Relaxed structures from a DFT study of SiH2Cl2 adsorbed on bare GaN(10-10)

They can include metastable forms and reference structures, such as a clean host or a free molecule. Learned potentials proposed many of the starting structures, and made any amorphous part.

A slab (Cl2Ga48H2N48Si), relaxed in r2SCAN+rVV10 with the first 48 atoms held:
101
Lattice="10.8451 0 0 -4.9375 9.0948 0 0 0 30" pbc="T T F"
N 8.517 0.959 5
N 0.464 2.475 5
N 3.256 3.991 5
N 6.048 5.507 5
N -2.005 7.022 5
N 0.787 8.538 5
Ga 1.319 0.9 5.248
Ga 4.111 2.416 5.248
Ga 6.903 3.932 5.249
Ga -1.15 5.448 5.248
Ga 1.642 6.963 5.248
Ga 4.434 8.479 5.248
Ga 6.825 0.746 5.797
Ga -1.228 2.262 5.797
Ga 1.564 3.777 5.797
Ga 4.356 5.293 5.797
Ga -3.697 6.809 5.797
Ga -0.904 8.325 5.797
N 3.105 0.939 5.881
N 5.897 2.455 5.882
N -2.155 3.97 5.882
N 0.637 5.486 5.881
N 3.429 7.002 5.881
N -4.624 8.518 5.881
N 7.118 0.207 7.729
N -0.935 1.723 7.729
N 1.857 3.238 7.729
N 4.649 4.754 7.729
N -3.404 6.27 7.729
N -0.612 7.786 7.729
Ga -0.011 0.02 7.779
Ga 2.781 1.536 7.779
Ga 5.574 3.052 7.779
Ga -2.48 4.567 7.779
Ga 0.313 6.083 7.779
Ga 3.105 7.599 7.779
N 1.699 0.199 8.649
Ga 8.215 1.515 8.622
N 4.491 1.715 8.649
Ga 0.163 3.03 8.622
N 7.283 3.232 8.65
Ga 2.955 4.546 8.622
N -0.769 4.747 8.649
Ga 5.747 6.062 8.622
N 2.023 6.262 8.649
Ga -2.306 7.577 8.622
N 4.815 7.778 8.649
Ga 0.486 9.093 8.622
Ga 1.397 0.755 10.505
N 8.518 0.964 10.481
Ga 4.192 2.279 10.505
N 0.466 2.471 10.472
Ga 6.983 3.791 10.509
N 3.252 3.992 10.481
Ga -1.078 5.315 10.494
N 6.053 5.505 10.481
Ga 1.717 6.819 10.508
N -2.005 7.022 10.475
Ga 4.505 8.336 10.506
N 0.786 8.532 10.481
Ga 6.809 0.776 11.348
Ga 4.34 5.324 11.348
N 3.096 0.972 11.385
Ga -1.226 2.287 11.363
N 5.892 2.484 11.403
Ga 1.542 3.789 11.363
N -2.147 4.002 11.415
N 0.606 5.497 11.414
Ga -3.712 6.851 11.356
N 3.407 7.023 11.403
Ga -0.931 8.361 11.356
N 6.198 8.543 11.385
N 7.131 0.177 13.248
N -0.925 1.719 13.228
N 1.854 3.228 13.228
N 4.667 4.727 13.249
N -3.379 6.244 13.228
N -0.603 7.75 13.228
Ga 2.794 1.507 13.314
Ga 5.594 3.018 13.338
Ga 8.343 4.525 13.279
Ga 0.36 6.08 13.279
Ga 3.121 7.564 13.338
Ga -4.931 9.089 13.314
Ga 5.337 0.134 13.869
Ga 8.148 1.646 13.879
Ga 2.881 4.674 13.879
Ga 5.68 6.208 13.869
Ga -2.377 7.708 13.984
N 1.694 0.208 14.071
N 4.49 1.713 14.114
Ga 0.183 2.992 14.121
N 7.297 3.231 14.14
N 2.016 6.251 14.14
N 4.817 7.778 14.114
N -0.77 4.748 14.242
Si -0.92 5.024 15.948
Cl -1.965 6.95 16.218
Cl 0.433 2.532 16.262
H -1.911 4.198 16.645
H 0.312 5.404 16.645
